Relaxed structures: InAs0.4375P0.5625/In0.75Ga0.25As0.5P0.5 on InAs0.4375P0.5625(001)

Each layer is strained to the substrate's lattice, and an alloy is one quasirandom cell.

Bulk In0.75Ga0.25As0.5P0.5, strained in its (001) plane (8 As, 4 Ga, 12 In and 8 P atoms), relaxed in r2SCAN+rVV10:
32
Lattice="8.4471 0 0 0 8.4471 0 0 0 11.5334" pbc="T T T"
In 8.423 0.061 0.69
In 8.37 4.153 0.739
Ga 4.246 0.027 0.766
In 4.285 4.204 0.806
As 2.197 0.017 2.128
As 6.248 0.111 2.222
As 2.094 4.212 2.209
P 6.337 4.104 2.304
In 6.329 6.301 3.633
In 2.158 2.097 3.725
Ga 6.29 2.148 3.688
In 2.123 6.357 3.684
P 8.333 2.114 4.965
P 4.336 2.128 5.143
P 8.434 6.33 5.051
As 4.245 6.324 5.232
In 8.379 0.02 6.414
Ga 4.299 0.074 6.461
Ga 4.252 4.154 6.513
In 8.43 4.201 6.459
As 2.202 0.027 7.784
P 6.245 0.016 7.822
P 2.219 4.194 7.809
P 6.236 4.209 7.845
In 2.12 2.142 9.332
In 6.319 2.099 9.295
In 2.177 6.303 9.29
In 6.276 6.349 9.255
P 8.43 2.125 10.725
As 8.426 6.315 10.754
As 4.234 2.029 10.877
As 4.252 6.422 10.915

A superlattice of the two layers (21 As, 6 Ga, 42 In and 27 P atoms), relaxed in r2SCAN:
96
Lattice="8.4471 0 0 0 8.4471 0 0 0 35.2175" pbc="T T T"
In 8.373 0.027 0.762
In 4.296 0.054 0.774
In 4.243 4.173 0.821
In 8.427 4.196 0.776
As 2.11 0.023 2.235
P 2.103 4.201 2.241
P 6.335 0.003 2.29
P 6.344 4.221 2.271
In 6.313 2.118 3.72
In 2.111 6.297 3.735
In 6.334 6.329 3.725
In 2.139 2.151 3.766
P 4.244 2.118 5.216
P 4.232 6.329 5.19
P 8.436 6.329 5.193
As 8.431 2.115 5.256
In 4.268 4.23 6.664
In 8.401 4.285 6.724
In 4.263 8.44 6.658
In 8.406 8.383 6.719
As 2.128 4.241 8.191
P 6.316 4.242 8.189
As 2.128 8.428 8.198
P 6.317 8.427 8.195
In 6.332 2.12 9.628
In 2.109 2.115 9.719
In 6.29 6.325 9.677
In 2.159 6.331 9.766
As 4.247 2.123 11.227
As 8.418 2.134 11.235
P 4.25 6.321 11.213
As 8.422 6.313 11.225
In 4.232 4.278 12.744
In 4.265 8.39 12.694
In 8.399 8.441 12.746
In 8.439 4.231 12.83
P 2.149 4.257 14.249
As 2.126 8.413 14.218
P 6.314 8.421 14.207
P 6.298 4.246 14.252
In 6.258 2.089 15.635
In 2.192 2.139 15.683
In 6.314 6.355 15.718
In 2.131 6.309 15.801
As 8.432 2.124 17.092
P 4.243 2.019 17.207
P 8.41 6.315 17.189
P 4.261 6.428 17.26
Ga 4.251 0.022 18.565
In 4.288 4.201 18.598
In 8.42 8.441 18.607
In 8.367 4.218 18.656
As 2.227 0.008 19.98
As 6.218 0.104 20.081
As 2.127 4.223 20.062
P 6.303 4.114 20.163
Ga 6.281 2.15 21.541
In 6.302 6.304 21.504
In 2.165 2.097 21.567
In 2.15 6.358 21.551
P 8.334 2.115 22.812
P 8.435 6.332 22.895
P 4.332 2.128 23.009
As 4.244 6.326 23.126
In 8.38 0.02 24.273
Ga 4.299 0.081 24.338
In 8.431 4.203 24.315
Ga 4.251 4.149 24.388
As 2.2 0.031 25.658
P 6.247 0.019 25.694
P 2.217 4.193 25.682
P 6.238 4.207 25.714
In 6.271 6.348 27.129
In 2.127 2.143 27.21
In 6.316 2.101 27.172
In 2.184 6.304 27.164
P 8.431 2.126 28.589
As 8.429 6.314 28.617
As 4.236 2.032 28.774
As 4.254 6.419 28.807
In 8.426 0.062 30.08
In 8.375 4.151 30.132
Ga 4.249 0.025 30.203
In 4.289 4.205 30.252
As 2.177 0.021 31.545
As 6.277 0.111 31.639
As 2.073 4.21 31.635
P 6.369 4.105 31.725
Ga 6.332 2.146 33.112
In 6.383 6.305 33.055
In 2.058 6.362 33.102
In 2.12 2.094 33.155
P 4.343 2.128 34.489
P 8.33 2.107 34.476
As 4.236 6.323 34.548
P 8.428 6.34 34.574
